Relaxed structures from a DFT study of Sc on Hf's site in HfZrO4 (Pc)

They can include metastable forms and reference structures, such as a clean host or a free molecule. Learned potentials proposed many of the starting structures, and made any amorphous part.

A periodic cell (Hf23O96ScZr24, charge -1), relaxed in HSE06:
144
Lattice="-5.2703 -10.0914 5.0721 -5.2277 5.0457 -10.1443 5.2845 -5.0457 -10.1443" pbc="T T T"
Zr -0.102 -1.174 -17.736
O -1.366 -4.861 -16.475
O -1.385 0.182 -16.473
O -0.685 -2.183 -15.93
Hf -2.409 -6.222 -15.206
Hf 0.233 -3.858 -15.212
Hf -2.418 -1.176 -15.212
O -1.178 0.188 -13.951
O -3.788 -5.221 -13.946
O -1.164 -4.867 -13.944
O -3.797 -0.181 -13.945
O -4.518 -7.91 -13.411
O -1.893 -7.225 -13.399
O -4.52 -2.868 -13.405
O 0.729 -2.876 -13.393
O -1.894 -2.172 -13.405
Zr -2.743 -8.931 -12.651
Zr -5.375 -6.236 -12.669
Zr -0.125 -6.227 -12.67
Zr -2.747 -3.86 -12.673
Zr 2.51 -3.853 -12.671
Zr -0.113 -1.171 -12.687
Zr -2.751 1.183 -12.676
O -4.042 -10.233 -11.434
O -1.35 -9.882 -11.411
O -4.008 -5.224 -11.402
O 1.246 -5.232 -11.397
O -1.381 -4.856 -11.399
O 3.878 -4.863 -11.4
O -4.003 -0.184 -11.401
O -1.376 0.189 -11.406
O -3.318 -7.89 -10.859
O -5.948 -7.235 -10.864
O -0.685 -7.222 -10.85
O -3.316 -2.852 -10.861
O -5.942 -2.185 -10.863
O -0.686 -2.185 -10.861
O -3.322 2.192 -10.873
O 1.942 -2.863 -10.846
Sc -2.418 -11.282 -10.114
Hf -5.046 -8.929 -10.141
Hf 0.181 -8.936 -10.145
Hf -2.423 -6.221 -10.134
Hf 2.827 -6.226 -10.138
Hf -5.051 -3.868 -10.14
Hf 0.201 -3.868 -10.139
Hf -2.419 -1.167 -10.135
Hf -5.05 1.177 -10.137
O -3.833 -10.268 -8.874
O -1.177 -9.896 -8.857
O -3.803 -5.219 -8.875
O 1.451 -5.227 -8.872
O -6.431 -4.865 -8.878
O -1.175 -4.863 -8.87
O 4.081 -4.865 -8.872
O -3.801 -0.171 -8.869
O -6.434 0.18 -8.877
O -1.165 0.173 -8.877
O -1.893 -12.277 -8.283
O -4.532 -7.906 -8.337
O 0.718 -7.915 -8.33
O -7.166 -7.219 -8.334
O -1.913 -7.219 -8.327
O 3.342 -7.223 -8.334
O -4.536 -2.867 -8.333
O 0.716 -2.871 -8.329
O -7.161 -2.176 -8.335
O -1.909 -2.178 -8.334
O -4.543 2.183 -8.342
Zr -0.157 -11.274 -7.609
Zr -2.768 -8.934 -7.625
Zr 2.485 -8.91 -7.603
Zr -5.391 -6.231 -7.605
Zr -0.141 -6.237 -7.601
Zr -8.024 -3.861 -7.606
Zr -2.765 -3.862 -7.598
Zr 2.487 -3.864 -7.6
Zr -5.393 -1.179 -7.599
Zr -0.139 -1.18 -7.6
Zr -2.773 1.209 -7.57
O -4.017 -10.28 -6.327
O 1.233 -10.277 -6.33
O -1.395 -9.904 -6.321
O -9.278 -5.228 -6.335
O -4.025 -5.232 -6.331
O 1.225 -5.229 -6.329
O -6.65 -4.86 -6.336
O -1.401 -4.865 -6.327
O -4.027 -0.203 -6.324
O -1.399 0.169 -6.331
O -0.696 -12.273 -5.769
O -3.33 -7.906 -5.794
O 1.919 -7.903 -5.792
O -5.96 -7.236 -5.801
O -0.701 -7.232 -5.782
O -8.585 -2.858 -5.796
O -3.333 -2.863 -5.788
O 1.919 -2.856 -5.789
O -5.961 -2.192 -5.79
O -0.71 -2.196 -5.793
O -3.353 2.176 -5.807
Hf 0.193 -13.96 -5.062
Hf -2.436 -11.268 -5.064
Hf -5.062 -8.913 -5.065
Hf 0.187 -8.923 -5.068
Hf -7.694 -6.218 -5.074
Hf -2.446 -6.228 -5.066
Hf -5.071 -3.876 -5.064
Hf 0.182 -3.873 -5.067
Hf -2.445 -1.176 -5.065
O -3.814 -10.273 -3.801
O -1.188 -9.913 -3.797
O -9.071 -5.227 -3.813
O -3.817 -5.221 -3.804
O -6.45 -4.873 -3.811
O -1.191 -4.867 -3.801
O -3.818 -0.181 -3.801
O -1.189 0.175 -3.805
O -1.926 -12.266 -3.251
O -4.542 -7.912 -3.267
O -7.177 -7.23 -3.286
O -1.919 -7.222 -3.258
O -4.551 -2.868 -3.262
O 0.704 -2.87 -3.263
O -1.922 -2.179 -3.26
Zr -2.781 -8.908 -2.527
Zr -5.428 -6.232 -2.506
Zr -0.149 -6.227 -2.529
Zr -2.783 -3.865 -2.526
Zr -0.151 -1.181 -2.53
O -4.04 -10.273 -1.258
O -1.407 -9.905 -1.256
O -4.023 -5.24 -1.257
O -1.403 -4.86 -1.258
O -5.97 -7.259 -0.752
O -3.335 -7.909 -0.714
O -3.351 -2.86 -0.721
O -0.721 -2.19 -0.721
Hf -2.453 -11.266 0.003
Hf -5.091 -8.904 0.001
Hf -2.455 -6.219 0.004
O -3.83 -10.276 1.27
O -3.837 -5.227 1.266
O -4.558 -7.914 1.804

A periodic cell (Hf23O96ScZr24, charge -1), relaxed in DD-r2SCAN (20.5% exact exchange):
144
Lattice="-5.2573 -10.0683 5.0593 -5.2122 5.0342 -10.1186 5.2723 -5.0342 -10.1186" pbc="T T T"
Zr -0.097 -1.171 -17.693
O -1.351 -4.845 -16.433
O -1.369 0.185 -16.432
O -0.677 -2.174 -15.877
Hf -2.401 -6.206 -15.169
Hf 0.234 -3.853 -15.175
Hf -2.409 -1.171 -15.175
O -3.785 -5.218 -13.915
O -1.167 -4.848 -13.913
O -3.793 -0.189 -13.914
O -1.181 0.195 -13.919
O -4.513 -7.903 -13.367
O -1.894 -7.197 -13.355
O -4.514 -2.873 -13.361
O -1.895 -2.155 -13.361
O 0.72 -2.881 -13.349
Zr -0.111 -1.167 -12.657
Zr -2.734 -8.911 -12.622
Zr -5.358 -6.22 -12.639
Zr -0.122 -6.212 -12.64
Zr -2.737 -3.852 -12.643
Zr 2.505 -3.846 -12.641
Zr -2.741 1.179 -12.646
O -4.019 -10.215 -11.403
O -1.336 -9.853 -11.385
O -3.987 -5.216 -11.374
O 1.253 -5.223 -11.369
O -1.367 -4.841 -11.371
O 3.878 -4.847 -11.372
O -3.983 -0.188 -11.373
O -1.362 0.192 -11.378
O -3.304 -7.876 -10.819
O -5.928 -7.214 -10.824
O -0.677 -7.2 -10.809
O 1.942 -2.861 -10.805
O -3.302 -2.85 -10.821
O -5.922 -2.176 -10.823
O -0.68 -2.175 -10.821
O -3.308 2.183 -10.834
Sc -2.413 -11.252 -10.092
Hf -5.032 -8.911 -10.117
Hf 0.182 -8.916 -10.12
Hf -2.416 -6.205 -10.11
Hf 2.821 -6.209 -10.114
Hf -5.037 -3.861 -10.116
Hf 0.202 -3.862 -10.115
Hf -2.412 -1.162 -10.111
Hf -5.036 1.172 -10.113
O -3.83 -10.251 -8.855
O -3.8 -5.215 -8.857
O 1.44 -5.222 -8.854
O -6.421 -4.846 -8.86
O -1.18 -4.844 -8.852
O 4.063 -4.846 -8.854
O -3.798 -0.179 -8.851
O -6.424 0.187 -8.858
O -1.17 0.182 -8.858
O -1.18 -9.865 -8.839
O -4.527 -7.899 -8.306
O 0.71 -7.908 -8.299
O -7.154 -7.191 -8.304
O -1.915 -7.191 -8.296
O 3.327 -7.195 -8.302
O -4.531 -2.872 -8.302
O 0.707 -2.876 -8.298
O -7.15 -2.159 -8.304
O -1.911 -2.162 -8.303
O -4.537 2.166 -8.311
O -1.896 -12.237 -8.25
Zr -0.154 -11.246 -7.591
Zr -2.759 -8.915 -7.607
Zr 2.481 -8.891 -7.585
Zr -5.375 -6.214 -7.588
Zr -0.139 -6.221 -7.583
Zr -8.001 -3.854 -7.589
Zr -2.755 -3.855 -7.58
Zr 2.483 -3.857 -7.583
Zr -5.376 -1.175 -7.582
Zr -0.137 -1.176 -7.583
Zr -2.763 1.203 -7.553
O -3.998 -10.26 -6.312
O 1.239 -10.257 -6.314
O -1.383 -9.877 -6.307
O -9.245 -5.22 -6.319
O -4.006 -5.224 -6.315
O 1.232 -5.221 -6.313
O -1.388 -4.85 -6.311
O -6.623 -4.845 -6.321
O -4.006 -0.208 -6.31
O -1.386 0.172 -6.315
O -3.318 -7.892 -5.766
O 1.918 -7.889 -5.764
O -5.94 -7.216 -5.775
O -0.696 -7.211 -5.755
O -8.558 -2.855 -5.768
O -3.32 -2.861 -5.761
O 1.917 -2.854 -5.762
O -5.942 -2.182 -5.763
O -0.704 -2.187 -5.766
O -3.34 2.165 -5.781
O -0.69 -12.24 -5.741
Hf 0.192 -13.93 -5.051
Hf -2.43 -11.24 -5.053
Hf -5.049 -8.895 -5.054
Hf 0.186 -8.904 -5.057
Hf -7.674 -6.202 -5.063
Hf -2.44 -6.211 -5.054
Hf -5.058 -3.869 -5.052
Hf 0.182 -3.866 -5.056
Hf -2.438 -1.172 -5.054
O -3.812 -10.257 -3.795
O -1.193 -9.882 -3.792
O -9.055 -5.223 -3.807
O -3.816 -5.218 -3.798
O -6.442 -4.854 -3.807
O -1.197 -4.848 -3.795
O -3.816 -0.189 -3.795
O -1.194 0.183 -3.799
O -7.166 -7.202 -3.269
O -1.929 -12.226 -3.233
O -4.538 -7.905 -3.249
O -1.922 -7.194 -3.24
O -4.547 -2.873 -3.243
O 0.694 -2.875 -3.246
O -1.924 -2.163 -3.242
Zr -2.773 -8.889 -2.523
Zr -5.412 -6.215 -2.502
Zr -0.148 -6.212 -2.524
Zr -2.775 -3.858 -2.521
Zr -0.15 -1.176 -2.525
O -4.021 -10.254 -1.256
O -1.395 -9.878 -1.254
O -4.004 -5.232 -1.255
O -1.391 -4.845 -1.256
O -3.323 -7.895 -0.7
O -5.951 -7.237 -0.738
O -3.339 -2.858 -0.706
O -0.716 -2.181 -0.707
Hf -2.448 -11.237 0.001
Hf -5.079 -8.886 0
Hf -2.449 -6.202 0.003
O -3.829 -10.26 1.263
O -3.835 -5.222 1.259
O -4.555 -7.907 1.81

A periodic cell (Hf23O96ScZr24, charge -1), relaxed in r2SCAN:
144
Lattice="-5.2808 -10.1022 5.078 -5.2348 5.0511 -10.1561 5.2962 -5.0511 -10.1561" pbc="T T T"
Zr -0.096 -1.175 -17.761
O -1.359 -4.861 -16.491
O -1.378 0.187 -16.489
O -0.68 -2.184 -15.934
Hf -2.41 -6.227 -15.228
Hf 0.237 -3.866 -15.234
Hf -2.418 -1.175 -15.234
O -3.796 -5.237 -13.966
O -1.167 -4.862 -13.964
O -3.804 -0.192 -13.965
O -1.181 0.198 -13.97
O -4.535 -7.932 -13.418
O -1.906 -7.22 -13.405
O -4.537 -2.885 -13.411
O 0.721 -2.892 -13.401
O -1.906 -2.161 -13.412
Zr -2.744 -8.942 -12.671
Zr -5.38 -6.24 -12.688
Zr -0.121 -6.233 -12.689
Zr -2.747 -3.866 -12.692
Zr 2.518 -3.859 -12.69
Zr -0.109 -1.171 -12.706
Zr -2.752 1.183 -12.695
O -4.04 -10.249 -11.442
O -1.344 -9.886 -11.423
O -4.007 -5.234 -11.413
O 1.255 -5.241 -11.408
O -1.376 -4.857 -11.409
O 3.892 -4.863 -11.411
O -4.003 -0.189 -11.411
O -1.371 0.193 -11.416
O -3.319 -7.901 -10.857
O -5.954 -7.241 -10.862
O -3.317 -2.856 -10.859
O -5.948 -2.186 -10.861
O -0.683 -2.186 -10.859
O -3.323 2.193 -10.872
O -0.68 -7.228 -10.848
O 1.95 -2.867 -10.844
Hf -5.053 -8.941 -10.157
Hf 0.185 -8.947 -10.161
Hf 2.835 -6.23 -10.154
Hf -5.058 -3.874 -10.156
Hf 0.204 -3.874 -10.154
Hf -2.421 -1.166 -10.151
Hf -5.056 1.176 -10.153
Sc -2.422 -11.29 -10.133
Hf -2.424 -6.226 -10.15
O -3.843 -10.288 -8.888
O -1.18 -9.896 -8.872
O -3.812 -5.235 -8.889
O 1.452 -5.243 -8.886
O -6.444 -4.86 -8.892
O -1.179 -4.858 -8.884
O 4.086 -4.86 -8.886
O -3.81 -0.182 -8.883
O -6.447 0.19 -8.891
O -1.17 0.185 -8.89
O -1.908 -12.275 -8.281
O -4.55 -7.928 -8.338
O 0.71 -7.937 -8.33
O -7.189 -7.213 -8.335
O -1.926 -7.213 -8.327
O 3.338 -7.217 -8.334
O -4.554 -2.884 -8.333
O 0.707 -2.887 -8.329
O -7.185 -2.164 -8.335
O -1.923 -2.167 -8.334
O -4.561 2.171 -8.343
Zr -0.153 -11.284 -7.622
Zr -2.77 -8.945 -7.638
Zr 2.493 -8.921 -7.616
Zr -5.397 -6.235 -7.618
Zr -0.138 -6.242 -7.614
Zr -8.035 -3.867 -7.619
Zr -2.766 -3.868 -7.611
Zr 2.496 -3.87 -7.614
Zr -5.399 -1.179 -7.613
Zr -0.135 -1.18 -7.613
Zr -2.773 1.207 -7.584
O -4.019 -10.295 -6.332
O 1.242 -10.293 -6.335
O -1.392 -9.909 -6.327
O -9.289 -5.238 -6.339
O -4.027 -5.242 -6.335
O 1.234 -5.239 -6.333
O -6.656 -4.86 -6.341
O -1.397 -4.866 -6.331
O -4.027 -0.209 -6.329
O -1.395 0.173 -6.336
O -0.693 -12.284 -5.761
O -3.333 -7.915 -5.786
O 1.926 -7.913 -5.784
O -5.967 -7.243 -5.794
O -0.699 -7.239 -5.774
O -8.597 -2.862 -5.788
O -3.335 -2.868 -5.78
O 1.926 -2.86 -5.781
O -5.968 -2.193 -5.782
O -0.707 -2.197 -5.785
O -3.354 2.174 -5.801
Hf 0.194 -13.977 -5.072
Hf -2.439 -11.278 -5.075
Hf -5.07 -8.924 -5.075
Hf 0.188 -8.934 -5.078
Hf -7.707 -6.223 -5.085
Hf -2.449 -6.232 -5.076
Hf -5.079 -3.882 -5.074
Hf 0.184 -3.879 -5.077
Hf -2.448 -1.176 -5.075
O -3.824 -10.295 -3.809
O -1.193 -9.913 -3.805
O -9.09 -5.243 -3.82
O -3.828 -5.238 -3.811
O -6.465 -4.868 -3.82
O -1.197 -4.862 -3.809
O -3.828 -0.192 -3.809
O -1.194 0.187 -3.813
O -4.561 -7.934 -3.262
O -7.201 -7.223 -3.281
O -1.934 -7.216 -3.252
O -4.571 -2.885 -3.256
O 0.694 -2.887 -3.258
O -1.937 -2.168 -3.255
O -1.94 -12.265 -3.246
Zr -2.784 -8.919 -2.535
Zr -5.434 -6.236 -2.515
Zr -0.147 -6.232 -2.536
Zr -2.785 -3.871 -2.533
Zr -0.149 -1.18 -2.537
O -4.042 -10.288 -1.257
O -1.405 -9.911 -1.255
O -4.025 -5.25 -1.256
O -1.4 -4.861 -1.257
O -3.338 -7.919 -0.701
O -5.977 -7.264 -0.74
O -3.354 -2.864 -0.707
O -0.719 -2.191 -0.707
Hf -2.458 -11.275 -0.001
Hf -5.101 -8.916 -0.003
Hf -2.459 -6.223 0
O -3.841 -10.298 1.268
O -3.848 -5.242 1.263
O -4.58 -7.936 1.815
